Relaxed structures: Cmc21 Ca3Ti2O7(110) on C2/c GdNbO4(010)

1 cell of Ca3Ti2O7(110) on 2 of GdNbO4(010), with [001] along [101]; the film is strained by +3.5% and −4.6% in the plane and +0.6% along its normal. The learned potential PET-MAD placed the film on the substrate, for up to three pairs of terminations. DFT then relaxed up to 6 Å on each side of the interface, with the rest of the substrate held and the rest of the film rigid, and the same atoms of each slab alone.

The interface (24 Ca, 16 Gd, 16 Nb, 120 O and 16 Ti atoms), relaxed in r2SCAN+rVV10:
192
Lattice="0.3977 5.3099 0 -10.19 0 0 0 0 57.6" pbc="T T F"
O -7.386 1.103 7.191
O -2.292 1.103 7.191
O -4.947 4.219 7.192
O 0.148 4.219 7.192
Nb -6.369 0.003 8.237
Nb -1.274 0.003 8.237
Gd -8.717 2.656 8.178
Gd -3.622 2.656 8.178
O -5.141 1.275 9.058
O -0.046 1.275 9.058
O -7.194 4.035 9.053
O -2.099 4.035 9.053
O -7.746 1.322 9.868
O -2.651 1.322 9.868
O -9.685 3.988 9.869
O -4.59 3.988 9.869
Nb -8.917 0.002 10.64
Nb -3.822 0.002 10.64
Gd -6.168 2.656 10.883
Gd -1.073 2.656 10.883
O -5.038 0.846 11.758
O 0.057 0.846 11.758
O -7.301 4.465 11.755
O -2.206 4.465 11.755
O -7.524 1.815 12.632
O -2.429 1.815 12.632
O -9.911 3.495 12.632
O -4.816 3.495 12.632
Gd -6.369 0 13.527
Gd -1.274 0 13.527
Nb -8.717 2.655 13.774
Nb -3.622 2.655 13.774
O -9.868 1.356 14.595
O -4.773 1.356 14.595
O -7.567 3.954 14.595
O -2.472 3.954 14.595
O -7.321 1.356 15.299
O -2.226 1.356 15.299
O -5.019 3.954 15.299
O 0.076 3.954 15.299
Nb -6.17 2.655 16.12
Nb -1.075 2.655 16.12
Gd -8.916 0 16.367
Gd -3.821 0 16.367
O -4.976 1.815 17.262
O 0.119 1.815 17.262
O -7.364 3.495 17.262
O -2.268 3.495 17.262
O -7.562 0.84 18.139
O -2.467 0.84 18.139
O -4.777 4.47 18.139
O 0.318 4.47 18.139
Gd -8.717 2.655 19.035
Gd -3.622 2.655 19.035
Nb -6.369 0 19.281
Nb -1.274 0 19.281
O -5.218 1.299 20.102
O -0.123 1.299 20.102
O -7.122 4.011 20.102
O -2.027 4.011 20.102
O -7.766 1.299 20.807
O -2.671 1.299 20.807
O -9.669 4.011 20.807
O -4.574 4.011 20.807
Nb -8.916 0 21.628
Nb -3.821 0 21.628
Gd -6.17 2.655 21.874
Gd -1.075 2.655 21.874
O -10.11 0.84 22.769
O -5.015 0.84 22.769
O -7.325 4.47 22.769
O -2.23 4.47 22.769
O -2.43 1.809 23.647
O -9.896 3.498 23.639
O -7.518 1.811 23.658
O -4.826 3.504 23.659
Gd -1.248 0.011 24.534
Gd -6.375 0.01 24.563
Nb -8.692 2.685 24.798
Nb -3.62 2.665 24.777
O -2.425 3.946 25.54
O -9.91 1.432 25.64
O -4.777 1.358 25.607
O -7.539 3.974 25.584
O -7.357 1.363 26.35
O 0.143 4.01 26.289
O -2.255 1.335 26.354
O -4.927 3.942 26.374
Nb -1.031 2.679 27.037
Nb -6.125 2.609 27.165
Gd -3.836 0.038 27.341
Gd -8.51 5.305 27.452
O -2.208 3.635 28.133
O -7.215 3.592 28.229
O -5.138 1.594 28.323
O 0.004 1.879 28.329
O -9.575 4.591 29.261
O -7.986 0.985 30.133
Ca -1.249 3.542 30.106
O -1.761 1.059 30.189
O -5.578 4.364 30.311
Ti 0.026 0.791 30.354
Ca -7.896 3.379 30.466
Ti -6.419 0.532 31.174
O -9.894 2.438 31.415
Ca -4.475 3.211 31.832
O 0.234 5.089 31.897
O -4.649 0.864 31.975
O -2.209 3.652 32.125
O -6.766 2.38 32.264
Ca -2.397 0.694 32.361
O -6.765 5.033 32.673
Ti -0.386 3.457 32.935
Ca -8.933 0.973 33.407
O -8.863 3.407 33.759
Ti -6.865 3.396 33.822
O -1.052 1.938 33.853
O -4.931 3.497 34.07
Ca -5.404 0.621 34.212
O -0.986 4.595 34.359
O -7.085 1.912 35.019
Ca -2.866 3.384 35.034
O -3.297 1 35.252
O -6.985 4.574 35.434
Ti -1.364 0.83 35.463
O -9.582 0.751 35.606
Ca -9.462 3.645 35.97
Ti -7.797 0.81 36.483
O -1.265 2.421 36.608
Ca -5.94 3.291 37.012
O -1.195 5.071 37.034
O -3.652 3.645 37.222
O -6.035 0.853 37.311
O -8.255 2.38 37.498
Ca -3.763 0.718 37.553
O -8.152 5.027 37.927
Ti -1.9 3.476 38.071
Ca -0.2 0.984 38.589
O -0.122 3.428 38.931
O -2.535 1.995 39.092
Ti -8.328 3.459 39.11
O -6.389 3.491 39.3
Ca -6.825 0.628 39.507
O -2.477 4.651 39.51
O -8.548 1.919 40.259
Ca -4.319 3.381 40.266
O -4.761 1 40.485
Ti -2.827 0.83 40.697
O -8.449 4.574 40.667
O -0.856 0.751 40.84
Ca -0.736 3.645 41.204
Ti -9.261 0.81 41.717
O -2.729 2.421 41.842
Ca -7.404 3.291 42.246
O -2.658 5.071 42.267
O -7.499 0.853 42.545
O -5.116 3.645 42.456
O -9.719 2.38 42.732
Ca -5.226 0.718 42.787
O -9.616 5.027 43.161
Ti -3.364 3.476 43.305
Ca -1.663 0.984 43.823
O -1.586 3.428 44.165
O -3.999 1.995 44.326
Ti -9.791 3.459 44.344
O -7.853 3.491 44.534
Ca -8.289 0.628 44.74
O -3.94 4.651 44.743
O -10.017 1.925 45.499
Ca -5.797 3.4 45.513
O -6.237 1.064 45.7
Ti -4.3 0.807 45.925
O 0.34 4.576 45.942
O -2.326 0.73 46.036
Ca -2.214 3.645 46.371
Ti -0.603 0.76 46.961
O -4.165 2.46 47.036
O -4.185 5.096 47.446
Ca -8.989 3.322 47.723
O -6.563 3.739 47.842
Ca -6.726 0.752 47.913
O -9.01 0.9 47.944
O -1.091 2.417 47.912
O -0.923 5.04 48.353
Ti -4.829 3.285 48.521
Ca -3.298 0.701 49.174
O -5.323 1.822 49.398
O -3.205 3.757 49.528
Ti -1.339 3.164 49.574
Ca -9.979 0.489 49.961
O -9.769 3.517 50.018
O -1.613 1.641 50.463

The strained slab of Cmc21 Ca3Ti2O7(110) alone (24 Ca, 56 O and 16 Ti atoms), relaxed in r2SCAN+rVV10:
96
Lattice="0.3977 5.3099 0 -10.19 0 0 0 0 34.56" pbc="T T F"
O -9.29 4.449 6.716
O -1.29 1.208 7.228
Ca -1.044 3.469 7.233
O -7.832 1.117 7.639
Ti -9.787 0.661 7.66
O -5.592 4.338 7.748
Ca -7.757 3.385 8.025
Ti -6.291 0.55 8.62
O -9.79 2.474 8.822
O -4.484 0.887 9.28
Ca -4.349 3.288 9.263
O -2.04 3.721 9.253
O -9.791 5.147 9.264
Ca -2.154 0.791 9.502
O -6.585 2.372 9.741
O -6.661 5.066 10.096
Ti -0.306 3.488 10.229
Ca -8.856 1.021 10.803
O -8.76 3.441 11.134
O -1.027 2.024 11.207
Ti -6.783 3.44 11.256
O -4.811 3.579 11.481
Ca -5.28 0.695 11.595
O -0.914 4.675 11.681
O -6.984 1.956 12.44
Ca -2.762 3.451 12.44
O -3.231 1.042 12.635
Ti -1.298 0.872 12.846
O -6.919 4.617 12.817
O -9.515 0.794 12.989
Ca -9.396 3.688 13.353
Ti -7.731 0.853 13.866
O -1.199 2.464 13.991
Ca -5.874 3.333 14.395
O -1.129 5.114 14.417
O -3.586 3.688 14.605
O -5.969 0.895 14.695
Ca -3.697 0.761 14.937
O -8.189 2.423 14.881
O -8.086 5.07 15.31
Ti -1.834 3.519 15.454
Ca -0.133 1.026 15.972
O -0.056 3.471 16.314
O -2.469 2.038 16.475
Ti -8.261 3.502 16.493
O -6.323 3.534 16.683
Ca -6.759 0.671 16.89
O -2.41 4.694 16.893
O -8.482 1.962 17.642
Ca -4.253 3.423 17.649
O -4.695 1.042 17.869
Ti -2.761 0.872 18.08
O -8.383 4.617 18.05
O -0.789 0.794 18.223
Ca -0.67 3.688 18.587
Ti -9.195 0.853 19.1
O -2.663 2.464 19.225
Ca -7.338 3.333 19.629
O -2.592 5.114 19.651
O -5.05 3.688 19.839
O -7.433 0.895 19.928
O -9.652 2.423 20.115
Ca -5.16 0.761 20.17
O -9.55 5.07 20.544
Ti -3.298 3.519 20.688
Ca -1.597 1.026 21.206
O -1.519 3.471 21.548
O -3.933 2.038 21.709
Ti -9.725 3.502 21.727
O -7.787 3.534 21.917
Ca -8.223 0.671 22.124
O -3.874 4.694 22.127
O -9.951 1.968 22.882
Ca -5.731 3.443 22.896
O -6.171 1.107 23.083
Ti -4.234 0.85 23.308
O -9.784 4.619 23.325
O -2.26 0.772 23.419
Ca -2.148 3.688 23.754
Ti -0.537 0.803 24.344
O -4.099 2.503 24.419
O -4.119 5.139 24.829
Ca -8.923 3.365 25.106
O -6.497 3.782 25.225
Ca -6.66 0.795 25.296
O -8.944 0.943 25.327
O -1.025 2.46 25.295
O -0.857 5.083 25.737
Ti -4.763 3.328 25.904
Ca -3.232 0.744 26.557
O -5.256 1.865 26.782
O -3.139 3.8 26.911
Ti -1.273 3.207 26.957
Ca -9.913 0.532 27.344
O -9.703 3.56 27.401
O -1.546 1.684 27.846
